Relaxed structures from a DFT study of an adatom of Li on free-standing monolayer InSe

They can include metastable forms and reference structures, such as a clean host or a free molecule. Learned potentials proposed many of the starting structures, and made any amorphous part.

A slab (In72LiSe72, charge -2, net moment 1 μB), relaxed in r2SCAN+rVV10:
145
Lattice="24.0428 0 0 -12.0214 20.8217 0 0 0 21" pbc="T T F"
Se -9.788 19.538 7.402
Se 0.007 2.299 7.671
Se 4.015 2.292 7.707
Se 8.026 2.322 7.689
Se 12.027 2.32 7.714
Se 16.031 2.31 7.745
Se -2.004 5.77 7.701
Se 2 5.796 7.72
Se 6.008 5.783 7.706
Se 10.019 5.792 7.708
Se 14.029 5.787 7.723
Se 18.038 5.792 7.74
Se -3.997 9.237 7.729
Se 0.006 9.246 7.728
Se 4.013 9.257 7.709
Se 8.015 9.261 7.712
Se 12.02 9.258 7.709
Se 16.029 9.256 7.711
Se -5.983 12.704 7.69
Se -1.986 12.718 7.713
Se 2.015 12.726 7.714
Se 6.018 12.729 7.713
Se 10.021 12.738 7.711
Se 14.028 12.721 7.69
Se -7.971 16.152 7.704
Se -3.972 16.182 7.692
Se 0.022 16.196 7.717
Se 4.025 16.205 7.739
Se 8.006 16.202 7.729
Se 12.048 16.209 7.711
Se -5.947 19.659 7.704
Se -1.965 19.662 7.693
Se 2.031 19.674 7.738
Se 6.027 19.68 7.711
Se 10.038 19.674 7.675
Se 20.028 2.324 7.785
In 1.975 3.443 8.947
In -9.963 17.395 8.943
In -11.698 20.64 8.906
In -8.02 20.762 8.941
In 8.059 0.008 8.969
In 12.038 0.004 8.99
In 20.117 0.001 9.043
In -1.956 3.407 9.041
In 6.008 3.457 8.971
In 10.016 3.475 8.98
In 14.026 3.472 9.002
In 18.025 3.482 9.028
In -3.97 6.914 9.006
In -0.028 6.916 8.995
In 4.002 6.939 8.986
In 8.008 6.942 8.981
In 12.021 6.947 8.987
In 16.033 6.949 8.998
In -6.001 10.404 8.984
In -1.996 10.406 8.994
In 2.011 10.41 8.988
In 6.01 10.417 8.988
In 10.019 10.425 8.984
In 14.025 10.42 8.98
In -7.993 13.848 8.969
In -3.996 13.877 8.978
In 0.013 13.881 8.99
In 4.018 13.885 8.994
In 8.018 13.895 8.993
In 12.037 13.901 8.975
In -5.978 17.339 8.97
In -1.988 17.354 8.981
In 2.018 17.358 9.003
In 6.025 17.397 9.009
In 10.032 17.399 8.954
In 4.054 20.812 9.017
In 22.802 0.723 11.006
In 8.028 0.008 11.748
In 1.979 3.446 11.734
In -8.009 13.875 11.748
In 10.031 17.394 11.741
In -8.111 20.782 11.75
In 12.004 0.007 11.775
In 19.836 0 11.831
In 5.998 3.459 11.757
In 10.002 3.477 11.769
In 14.005 3.478 11.788
In 17.981 3.509 11.809
In -2.088 3.654 11.827
In -0.021 6.948 11.792
In 3.996 6.939 11.772
In 8.003 6.943 11.77
In -4.006 6.974 11.801
In 12.013 6.952 11.775
In 16.017 6.965 11.785
In -6.02 10.433 11.769
In -2.001 10.422 11.781
In 2.011 10.419 11.775
In 6.009 10.417 11.776
In 10.015 10.429 11.772
In 14.016 10.431 11.768
In -4.008 13.89 11.768
In 0.005 13.885 11.777
In 4.01 13.881 11.78
In 8.015 13.901 11.779
In 12.03 13.909 11.761
In -6.011 17.358 11.755
In -2.006 17.358 11.771
In 2.001 17.354 11.791
In 6.001 17.378 11.806
In -10.026 17.465 11.751
In 3.985 20.814 11.812
Se 3.99 2.297 13.004
Se 8.006 2.316 13.041
Se -0.048 2.374 13.019
Se 1.996 5.772 13.029
Se 6.004 5.777 13.04
Se 10.01 5.792 13.047
Se 8.016 9.259 13.046
Se 12.017 9.266 13.047
Se -6.009 12.736 13.049
Se 10.027 12.743 13.044
Se 14.025 12.74 13.042
Se -8.022 16.181 12.979
Se -4.006 16.2 13.042
Se 8.028 16.214 13.039
Se 12.034 16.228 13.008
Se -5.998 19.688 12.978
Se 9.945 19.687 13.02
Se 11.998 2.321 13.056
Se 15.99 2.319 13.08
Se 19.98 2.358 13.068
Se 14.013 5.799 13.057
Se 18.015 5.829 13.076
Se -4.022 9.296 13.059
Se 0.01 9.275 13.054
Se 4.01 9.255 13.052
Se 16.017 9.282 13.052
Se -2.003 12.737 13.05
Se 2.006 12.728 13.057
Se 6.016 12.728 13.057
Se -0.007 16.195 13.055
Se 3.999 16.184 13.062
Se -2.008 19.668 13.052
Se 1.965 19.667 13.068
Se -2.023 5.929 13.19
Se 5.883 19.622 13.202
Se -9.803 19.548 13.257
Li -11.883 20.745 13.598

A slab (In72LiSe72, charge -2, net moment 1 μB), relaxed in r2SCAN+rVV10:
145
Lattice="24.0428 0 0 -12.0214 20.8217 0 0 0 21" pbc="T T F"
Se -2 5.964 7.146
Se 19.911 2.25 7.248
Se 11.969 2.306 7.415
Se 15.947 2.295 7.371
Se 9.995 5.793 7.444
Se 13.995 5.798 7.391
Se 18.018 5.799 7.368
Se -4.02 9.304 7.382
Se 0.032 9.268 7.434
Se 12.007 9.281 7.441
Se 16.013 9.288 7.404
Se -6.013 12.748 7.44
Se -1.995 12.74 7.439
Se 1.989 19.65 7.441
Se 7.967 2.309 7.468
Se -0.066 2.404 7.51
Se 6 5.775 7.486
Se 4.022 9.242 7.482
Se 8.015 9.269 7.475
Se 2.024 12.723 7.468
Se 6.034 12.743 7.493
Se 10.029 12.762 7.493
Se 14.014 12.761 7.469
Se -8.028 16.227 7.548
Se -4.019 16.207 7.482
Se 0.002 16.191 7.464
Se 4.022 16.194 7.473
Se 8.046 16.233 7.51
Se 12.054 16.248 7.544
Se -2.024 19.658 7.463
Se 6.019 19.665 7.475
Se 10.069 19.736 7.539
Se 2.026 5.701 7.581
Se -9.997 19.69 7.57
Se -6.047 19.684 7.571
Se 3.917 2.307 7.68
In 21.812 3.669 8.478
In 17.993 3.451 8.594
In -3.97 6.949 8.598
In 16.017 6.955 8.647
In 12.011 0.001 8.711
In 16.015 0.009 8.698
In 20.047 0.063 8.734
In 9.983 3.472 8.712
In 13.98 3.478 8.663
In -0.049 6.919 8.659
In 8.002 6.947 8.743
In 12.01 6.955 8.697
In -6.013 10.421 8.69
In -2.001 10.407 8.682
In 2.015 10.405 8.744
In 10.018 10.435 8.743
In 14.021 10.431 8.712
In -4.003 13.88 8.73
In 0.008 13.873 8.732
In -2.003 17.348 8.746
In 2.007 17.348 8.735
In 8.017 0.01 8.772
In 5.992 3.476 8.794
In 4.011 6.935 8.786
In 6.013 10.42 8.758
In -8.007 13.882 8.75
In 4.015 13.886 8.756
In 8.03 13.917 8.776
In 12.031 13.921 8.779
In -6.002 17.356 8.813
In 6.015 17.367 8.759
In 10.041 17.425 8.786
In 0.058 0.086 8.885
In -10.006 17.4 8.875
In -8.033 20.806 8.938
In 1.864 3.429 8.975
In 21.766 3.341 11.23
In 23.346 1.037 11.389
In 13.978 3.484 11.447
In 17.922 3.48 11.382
In -3.93 6.833 11.392
In 16.018 6.958 11.431
In 15.996 0.009 11.489
In 19.929 0.073 11.543
In 10.024 3.476 11.498
In -0.021 6.831 11.455
In 8.018 6.952 11.532
In 12.022 6.957 11.484
In -5.976 10.351 11.476
In -1.99 10.36 11.469
In 2.005 10.366 11.53
In 6.018 10.425 11.548
In 10.024 10.436 11.531
In 14.03 10.422 11.501
In -7.966 13.82 11.53
In -3.983 13.842 11.52
In 0.013 13.848 11.52
In 4.009 13.869 11.544
In -1.984 17.33 11.535
In 2.014 17.338 11.524
In 6.012 17.358 11.545
In 0.006 20.819 11.499
In 6.083 3.469 11.57
In 4.027 6.923 11.568
In 8.039 13.934 11.565
In 12.037 13.916 11.568
In -5.976 17.326 11.599
In 10.082 17.465 11.571
In -3.961 20.816 11.555
In -9.959 17.375 11.669
In -8.023 20.775 11.734
In 2.001 3.334 11.809
Se 15.954 2.335 12.732
Se -1.99 5.574 12.674
Se 14.032 5.793 12.732
Se 18.03 5.79 12.653
Se -3.977 9.148 12.71
Se -0.014 9.165 12.739
Se 8.088 2.31 12.835
Se 12.021 2.317 12.767
Se 19.827 2.385 12.784
Se 2.001 5.801 12.815
Se 6.047 5.794 12.844
Se 10.039 5.792 12.778
Se 16.035 9.243 12.751
Se 4.022 9.257 12.824
Se 8.031 9.267 12.81
Se 12.032 9.258 12.78
Se -5.963 12.639 12.789
Se -1.982 12.662 12.777
Se 2.006 12.687 12.804
Se 6.031 12.747 12.819
Se 10.03 12.739 12.827
Se 14.041 12.714 12.809
Se -7.944 16.081 12.839
Se -3.954 16.139 12.824
Se 0.022 16.162 12.798
Se 4.01 16.185 12.815
Se 8.052 16.266 12.82
Se -1.952 19.643 12.809
Se 1.998 19.659 12.783
Se 5.943 19.668 12.814
Se 10.029 19.83 12.783
Se 4.171 2.313 12.917
Se 12.02 16.217 12.87
Se -5.894 19.635 12.866
Se -9.69 19.433 13.178
Se 0.424 2.16 13.503
Li -11.71 20.557 13.854

A slab (In72LiSe72, charge -2, net moment 1 μB), relaxed in r2SCAN+rVV10:
145
Lattice="24.0428 0 0 -12.0214 20.8217 0 0 0 21" pbc="T T F"
Se 12.134 16.144 7.033
Se 7.905 16.142 7.088
Se -2 5.799 7.242
Se 3.986 9.226 7.239
Se 8.018 9.234 7.231
Se 12.038 9.236 7.246
Se 5.965 12.678 7.213
Se 10.018 12.717 7.212
Se 14.044 12.7 7.235
Se 4.02 2.307 7.289
Se 8.035 2.31 7.294
Se 12.052 2.305 7.306
Se 16.06 2.29 7.323
Se 20.041 2.257 7.337
Se 1.988 5.756 7.269
Se 6.018 5.769 7.271
Se 10.039 5.767 7.274
Se 14.049 5.762 7.297
Se 18.043 5.766 7.294
Se -0.011 9.247 7.273
Se 16.035 9.24 7.275
Se -4.011 9.255 7.276
Se -6.006 12.729 7.259
Se -2.012 12.734 7.275
Se 1.98 12.717 7.259
Se -7.997 16.216 7.266
Se -4.007 16.212 7.29
Se -0.002 16.205 7.29
Se 3.997 16.197 7.291
Se -6.01 19.679 7.298
Se -1.979 19.672 7.305
Se 2.048 19.668 7.326
Se -0.001 2.191 7.433
Se 10.032 19.564 7.37
Se -10.077 19.713 7.413
Se 6.097 19.662 7.385
In 7.982 13.892 8.44
In -2.014 3.485 8.519
In -0.007 6.93 8.547
In 4 6.923 8.527
In 8.029 6.936 8.531
In 12.04 6.937 8.546
In -6.015 10.421 8.543
In -2.01 10.417 8.545
In 2.002 10.404 8.531
In 6.002 10.385 8.5
In 10.024 10.415 8.494
In 14.026 10.412 8.535
In -8.022 13.89 8.519
In 4.001 13.867 8.524
In 12.03 13.931 8.452
In 10.039 17.069 8.454
In 13.976 17.313 8.512
In 4.009 0.005 8.594
In 2.008 3.448 8.56
In 6.022 3.463 8.563
In 10.044 3.463 8.567
In 14.062 3.452 8.587
In 18.066 3.454 8.595
In -3.998 6.937 8.551
In 16.048 6.935 8.566
In -4.017 13.89 8.55
In -0.005 13.885 8.552
In 2.011 17.344 8.579
In 6.056 17.308 8.569
In -6.018 17.362 8.569
In -2.001 17.354 8.573
In -3.995 20.819 8.572
In 0.036 20.815 8.587
In 4.077 20.798 8.612
In 11.904 20.697 8.795
In 8.111 20.786 8.773
In 7.982 13.865 11.228
In 11.948 14.044 11.245
In 9.72 17.51 11.21
In 21.989 3.53 11.278
In 2.106 3.572 11.334
In -0.007 6.95 11.339
In 8.039 6.95 11.319
In 12.041 6.949 11.335
In -4.011 6.967 11.345
In 4.029 6.966 11.316
In -2.016 10.43 11.333
In 2 10.408 11.319
In 6.01 10.394 11.285
In 10.028 10.425 11.279
In 18.01 10.442 11.332
In 13.994 10.47 11.321
In 3.992 13.849 11.313
In -4.034 13.899 11.339
In -0.012 13.888 11.341
In 15.991 13.911 11.307
In 13.926 17.375 11.308
In 4.031 0.027 11.373
In 8.041 0.001 11.361
In 6.039 3.478 11.353
In 10.052 3.469 11.355
In 14.07 3.455 11.376
In 18.058 3.495 11.384
In 16.031 6.971 11.354
In 1.999 17.345 11.364
In 5.993 17.264 11.376
In -6.05 17.37 11.356
In -2.018 17.354 11.361
In 0.053 20.814 11.375
In 4.134 20.796 11.397
In 8.432 20.105 11.506
In 11.933 20.794 11.632
Se 20.06 2.229 12.485
Se 10.011 12.749 12.504
Se 13.944 12.808 12.545
Se 11.83 16.353 12.514
Se 8.041 2.322 12.63
Se 12.048 2.314 12.644
Se 0.049 2.485 12.578
Se -2.011 5.816 12.628
Se 6.03 5.807 12.601
Se 10.034 5.794 12.611
Se 14.036 5.791 12.625
Se 18.034 5.828 12.642
Se 2.031 5.857 12.631
Se -4.025 9.287 12.609
Se -0.01 9.269 12.602
Se 4.014 9.264 12.594
Se 8.028 9.269 12.572
Se 12.013 9.272 12.592
Se 15.998 9.302 12.605
Se -2.025 12.74 12.612
Se 1.984 12.708 12.604
Se 6.002 12.683 12.557
Se -6.05 12.755 12.604
Se 3.957 16.129 12.631
Se 7.956 16.053 12.629
Se -8.084 16.218 12.584
Se -4.038 16.207 12.624
Se -0.019 16.192 12.633
Se -5.984 19.679 12.643
Se -1.975 19.668 12.637
Se 2.062 19.66 12.638
Se 4.035 2.347 12.655
Se 16.071 2.306 12.663
Se 6.074 19.561 12.679
Se -9.945 19.656 12.653
Se 10.226 20.176 13.494
Li 22.014 1.734 13.967

A slab (In72LiSe72, charge -2, net moment 1 μB), relaxed in r2SCAN+rVV10:
145
Lattice="24.0428 0 0 -12.0214 20.8217 0 0 0 21" pbc="T T F"
Se 5.905 12.679 7.035
Se 10.13 12.675 7.092
Se 20.039 2.332 7.233
Se 6.002 5.77 7.242
Se 10.02 5.769 7.229
Se 14.052 5.76 7.235
Se 3.996 9.236 7.234
Se 12.072 9.213 7.212
Se 8.02 9.253 7.212
Se -0.004 2.299 7.287
Se 3.99 2.295 7.291
Se 8 2.301 7.269
Se 12.021 2.302 7.268
Se 16.05 2.289 7.262
Se -1.992 5.789 7.27
Se 2.004 5.775 7.27
Se 18.049 5.781 7.267
Se -3.993 9.268 7.269
Se 0.003 9.265 7.256
Se 16.057 9.252 7.255
Se -6.003 12.74 7.285
Se -1.996 12.747 7.287
Se 14.037 12.731 7.289
Se 1.996 12.75 7.266
Se -8.055 16.202 7.322
Se -4.025 16.206 7.301
Se 0.007 16.212 7.297
Se -10.046 19.645 7.319
Se 10.021 19.609 7.33
Se -6.035 19.66 7.3
Se -2.017 19.665 7.291
Se 1.997 19.66 7.284
Se 8.006 16.098 7.371
Se 4.074 16.247 7.413
Se 11.938 16.194 7.381
Se 6.019 19.544 7.429
In 10.055 10.424 8.442
In 20.056 0.017 8.51
In -2.006 3.47 8.543
In 5.999 3.471 8.541
In 10.009 3.47 8.527
In 14.04 3.456 8.522
In 18.046 3.462 8.539
In 4.013 6.947 8.531
In 8.014 6.949 8.492
In 12.036 6.919 8.497
In 16.036 6.938 8.526
In -3.995 6.952 8.539
In 0.012 6.955 8.538
In -6 10.42 8.547
In -1.987 10.424 8.546
In 2.019 10.425 8.518
In 14.036 10.402 8.521
In 6.01 10.465 8.454
In 7.997 13.606 8.453
In 4.063 13.849 8.514
In 1.991 3.469 8.559
In 11.98 13.844 8.571
In -4.003 13.889 8.569
In 0.014 13.895 8.568
In 16.025 13.878 8.574
In -6.042 17.348 8.582
In 13.957 17.33 8.607
In -2.009 17.352 8.568
In 2.01 17.36 8.593
In -8.046 20.806 8.581
In -4.027 20.818 8.562
In -0.004 20.817 8.559
In 4.009 20.802 8.552
In 11.992 20.809 8.592
In 6.134 17.23 8.797
In 9.927 17.321 8.777
In 10.057 10.395 11.231
In 6.092 10.578 11.248
In 8.322 14.031 11.206
In 7.987 0.002 11.349
In 12.002 0.01 11.35
In 15.932 0.106 11.327
In 20.096 0.066 11.27
In -1.993 3.502 11.337
In 2.008 3.505 11.347
In 5.998 3.482 11.329
In 10 3.483 11.314
In 14.011 3.499 11.31
In 18.045 3.482 11.331
In 12.029 6.926 11.282
In 16.04 6.941 11.314
In -3.988 6.964 11.326
In 0.028 6.976 11.326
In 4.044 7.004 11.317
In 8.011 6.958 11.277
In -5.993 10.423 11.336
In -1.971 10.433 11.335
In 2.048 10.446 11.306
In 14.047 10.382 11.31
In 4.114 13.911 11.31
In 24.019 0.03 11.382
In 12.044 13.801 11.377
In -8.004 13.879 11.359
In -3.987 13.888 11.356
In 0.047 13.904 11.355
In -6.058 17.347 11.37
In 13.901 17.329 11.392
In -2.024 17.356 11.357
In 1.988 17.383 11.372
In -8.054 20.81 11.37
In 9.601 16.623 11.506
In 6.106 17.33 11.634
Se 4.094 9.341 12.543
Se 8.027 9.28 12.506
Se 6.21 12.888 12.517
Se 9.998 19.596 12.492
Se 4.001 2.324 12.618
Se 8.005 2.327 12.606
Se 12.01 2.34 12.595
Se 0.005 2.364 12.635
Se 16.009 2.39 12.625
Se 20.049 2.351 12.621
Se -1.98 5.821 12.603
Se 2.04 5.835 12.6
Se 6.025 5.804 12.588
Se 10.012 5.801 12.568
Se 14.026 5.797 12.589
Se 18.049 5.801 12.595
Se 12.039 9.214 12.556
Se 16.055 9.241 12.599
Se -3.979 9.273 12.607
Se 0.044 9.288 12.6
Se 10.084 12.584 12.632
Se -5.985 12.726 12.628
Se -1.967 12.74 12.62
Se 14.082 12.663 12.627
Se 2.08 12.752 12.584
Se -8.068 16.194 12.633
Se -4.031 16.202 12.632
Se -0.02 16.214 12.641
Se -6.032 19.669 12.638
Se -2.023 19.678 12.626
Se 5.971 19.845 12.569
Se 11.963 16.097 12.68
Se 3.941 16.192 12.655
Se -10.057 19.663 12.657
Se 1.985 19.703 12.653
Se 7.811 16.713 13.497
Li 8.039 19.092 13.965

A slab (In72LiSe72, charge +1), relaxed in HSE06:
145
Lattice="24.2335 0 0 -12.1167 20.9868 0 0 0 21" pbc="T T F"
Se 0.016 2.341 7.236
Se 20.179 2.34 7.236
Se 10.097 19.802 7.237
Se 4.045 2.334 7.301
Se 8.079 2.332 7.304
Se 12.116 2.332 7.304
Se 16.15 2.333 7.302
Se 2.024 5.834 7.301
Se 6.06 5.831 7.303
Se 10.097 5.829 7.302
Se 14.134 5.83 7.302
Se 18.171 5.833 7.301
Se -2.019 5.863 7.255
Se -4.041 9.336 7.297
Se 0.002 9.336 7.297
Se 4.04 9.328 7.303
Se 8.078 9.328 7.302
Se 12.116 9.327 7.302
Se 16.155 9.328 7.303
Se -6.058 12.826 7.303
Se -2.019 12.828 7.302
Se 2.019 12.826 7.304
Se 6.058 12.825 7.304
Se 10.097 12.824 7.303
Se 14.136 12.825 7.303
Se -8.072 16.317 7.297
Se -4.037 16.322 7.303
Se -0.002 16.322 7.303
Se 4.033 16.318 7.299
Se 8.077 16.318 7.303
Se 12.117 16.317 7.302
Se -10.068 19.804 7.256
Se -6.05 19.818 7.298
Se -2.019 19.82 7.304
Se 2.012 19.818 7.298
Se 6.029 19.804 7.257
In -2.019 3.515 8.436
In -12.102 20.978 8.437
In 8.063 20.978 8.438
In 2.019 3.498 8.522
In 18.176 3.497 8.523
In -4.04 7.008 8.538
In 0.001 7.008 8.539
In -10.087 17.482 8.539
In 6.049 17.482 8.541
In 10.097 17.49 8.525
In -8.067 20.981 8.539
In 4.028 20.982 8.54
In 8.083 0 8.557
In 12.113 0 8.558
In 6.069 3.503 8.556
In 10.098 3.5 8.557
In 14.126 3.503 8.557
In 4.049 7.002 8.556
In 8.081 6.998 8.556
In 12.113 6.997 8.556
In 16.146 7.001 8.556
In -6.061 10.497 8.556
In -2.02 10.5 8.554
In 2.022 10.497 8.557
In 6.061 10.492 8.557
In 10.097 10.489 8.556
In 14.133 10.492 8.556
In -8.076 13.987 8.556
In -4.038 13.991 8.558
In -0.001 13.992 8.559
In 4.037 13.987 8.558
In 8.077 13.98 8.558
In 12.117 13.98 8.557
In -6.053 17.486 8.554
In -2.019 17.488 8.559
In 2.014 17.486 8.556
In -2.02 3.556 11.223
In -12.066 20.958 11.223
In 8.028 20.958 11.224
In 2.087 3.537 11.33
In 18.108 3.536 11.33
In -4.043 7.008 11.338
In 0.003 7.009 11.339
In 10.097 17.412 11.332
In -10.088 17.479 11.339
In 6.049 17.48 11.341
In -8.065 20.983 11.34
In 4.026 20.983 11.34
In 8.082 -0.001 11.357
In 12.113 -0.001 11.358
In 6.074 3.504 11.358
In 10.097 3.5 11.358
In 14.121 3.504 11.358
In 4.052 7.006 11.357
In 8.082 6.998 11.357
In 12.113 6.998 11.356
In 16.143 7.006 11.357
In -6.06 10.497 11.356
In -2.02 10.498 11.354
In 2.021 10.497 11.357
In 6.06 10.493 11.358
In 10.097 10.489 11.357
In 14.134 10.492 11.357
In -8.076 13.988 11.356
In -4.038 13.991 11.358
In -0.001 13.992 11.359
In 4.037 13.989 11.358
In 8.075 13.975 11.359
In 12.119 13.975 11.358
In -6.054 17.486 11.354
In -2.019 17.488 11.359
In 2.016 17.487 11.355
Se -0.04 2.309 12.52
Se 20.235 2.309 12.52
Se 10.098 19.868 12.521
Se 4.037 2.326 12.609
Se 8.078 2.33 12.615
Se 12.116 2.33 12.616
Se 16.158 2.326 12.609
Se -2.02 5.81 12.578
Se 2.014 5.831 12.608
Se 6.059 5.83 12.615
Se 10.097 5.83 12.613
Se 14.135 5.83 12.615
Se 18.181 5.831 12.608
Se -4.038 9.322 12.607
Se -0.002 9.322 12.608
Se 4.038 9.329 12.615
Se 8.078 9.328 12.613
Se 12.117 9.327 12.613
Se 16.157 9.329 12.614
Se -6.058 12.825 12.614
Se -2.02 12.823 12.614
Se 2.019 12.825 12.615
Se 6.057 12.826 12.616
Se 10.097 12.824 12.616
Se 14.138 12.825 12.615
Se -8.082 16.327 12.608
Se -4.04 16.324 12.614
Se 0.001 16.324 12.614
Se 4.043 16.327 12.61
Se 8.074 16.328 12.611
Se 12.121 16.327 12.61
Se -10.114 19.83 12.579
Se -6.063 19.822 12.608
Se -2.019 19.821 12.615
Se 2.025 19.822 12.609
Se 6.075 19.831 12.58
Li 22.214 1.167 13.764

A slab (In72LiSe72, net moment 1 μB), relaxed in HSE06:
145
Lattice="24.2335 0 0 -12.1167 20.9868 0 0 0 21" pbc="T T F"
Se -0.006 2.414 7.154
Se -10.035 19.785 7.157
Se 10.023 19.785 7.154
Se 4.051 2.344 7.255
Se 8.082 2.335 7.287
Se 12.112 2.334 7.295
Se 16.142 2.336 7.288
Se 20.174 2.344 7.257
Se 6.058 5.84 7.287
Se 10.094 5.834 7.294
Se 14.129 5.834 7.294
Se 18.165 5.84 7.288
Se -2.031 5.853 7.275
Se 2.021 5.852 7.276
Se -4.045 9.336 7.293
Se -0.005 9.341 7.286
Se 4.035 9.336 7.293
Se 8.072 9.331 7.294
Se 12.112 9.328 7.294
Se 16.152 9.331 7.295
Se -6.06 12.825 7.293
Se -2.023 12.829 7.293
Se 2.013 12.829 7.293
Se 6.049 12.825 7.293
Se 10.088 12.82 7.287
Se 14.135 12.82 7.287
Se -8.068 16.311 7.273
Se -4.034 16.321 7.285
Se -0.005 16.325 7.293
Se 4.025 16.321 7.286
Se 8.059 16.311 7.276
Se 12.112 16.307 7.255
Se -6.043 19.819 7.273
Se -2.02 19.822 7.293
Se 2.009 19.822 7.293
Se 6.032 19.82 7.275
In 24.227 0.004 8.175
In 4.045 0.004 8.481
In 8.084 0.005 8.542
In 16.138 0.006 8.542
In 20.18 0.004 8.48
In 2.021 3.507 8.479
In 6.068 3.509 8.53
In 10.098 3.504 8.548
In 14.126 3.504 8.548
In 18.156 3.509 8.531
In 22.204 3.509 8.48
In -0.006 7.011 8.528
In 4.043 7.007 8.542
In 8.079 7.002 8.547
In 12.112 6.999 8.55
In 16.145 7.002 8.548
In 20.181 7.008 8.542
In -2.025 10.5 8.546
In 2.014 10.5 8.546
In 10.093 10.49 8.547
In 14.131 10.49 8.547
In -4.041 13.992 8.546
In -0.005 13.994 8.548
In 4.031 13.993 8.547
In 8.07 13.982 8.542
In 12.112 13.977 8.53
In 16.154 13.983 8.542
In -6.052 17.485 8.527
In -2.021 17.49 8.546
In 2.011 17.49 8.547
In 6.042 17.486 8.528
In 10.09 17.484 8.479
In 14.136 17.482 8.481
In 12.111 0.004 8.551
In 6.054 10.496 8.55
In 18.169 10.496 8.551
In 24.22 0.008 10.941
In 4.064 0.039 11.29
In 8.077 0.006 11.344
In 16.143 0.007 11.344
In 20.157 0.039 11.289
In 2.064 3.509 11.289
In 6.082 3.518 11.334
In 10.099 3.504 11.35
In 18.141 3.517 11.335
In 22.161 3.511 11.289
In -0.006 7.001 11.328
In 4.04 7.003 11.345
In 8.079 7.003 11.35
In 16.144 7.003 11.35
In 20.182 7.004 11.344
In -2.024 10.497 11.348
In 2.013 10.497 11.348
In 10.091 10.489 11.35
In 14.132 10.489 11.35
In -4.043 13.994 11.348
In -0.005 13.994 11.35
In 4.033 13.995 11.348
In 8.073 13.987 11.345
In 12.111 13.961 11.334
In 16.15 13.988 11.344
In 10.11 17.445 11.289
In 14.115 17.448 11.29
In -6.06 17.49 11.327
In -2.024 17.491 11.348
In 2.014 17.491 11.348
In 6.051 17.491 11.328
In 12.111 0.004 11.353
In 14.124 3.504 11.35
In 12.111 6.999 11.352
In 6.053 10.496 11.353
In 18.169 10.497 11.353
Se -10.196 19.878 12.444
Se -0.004 2.231 12.451
Se 10.182 19.875 12.451
Se 4.042 2.339 12.578
Se 8.075 2.335 12.602
Se 12.112 2.334 12.608
Se 16.149 2.335 12.602
Se 20.183 2.339 12.577
Se -2.018 5.808 12.578
Se 2.007 5.807 12.577
Se 6.054 5.834 12.602
Se 10.092 5.833 12.606
Se 14.131 5.833 12.607
Se 18.169 5.834 12.602
Se -4.041 9.327 12.604
Se -0.005 9.319 12.598
Se 4.03 9.327 12.604
Se 8.072 9.331 12.608
Se 12.111 9.331 12.606
Se 16.151 9.331 12.608
Se -6.066 12.834 12.604
Se -2.025 12.828 12.604
Se 2.015 12.828 12.604
Se 6.055 12.833 12.604
Se 10.091 12.827 12.602
Se 14.132 12.827 12.601
Se -8.1 16.346 12.578
Se -4.053 16.331 12.598
Se -0.005 16.327 12.604
Se 4.044 16.332 12.599
Se 8.091 16.346 12.577
Se 12.112 16.317 12.578
Se -6.089 19.829 12.578
Se -2.03 19.823 12.604
Se 2.019 19.823 12.604
Se 6.078 19.831 12.578
Li 24.223 0.005 13.846
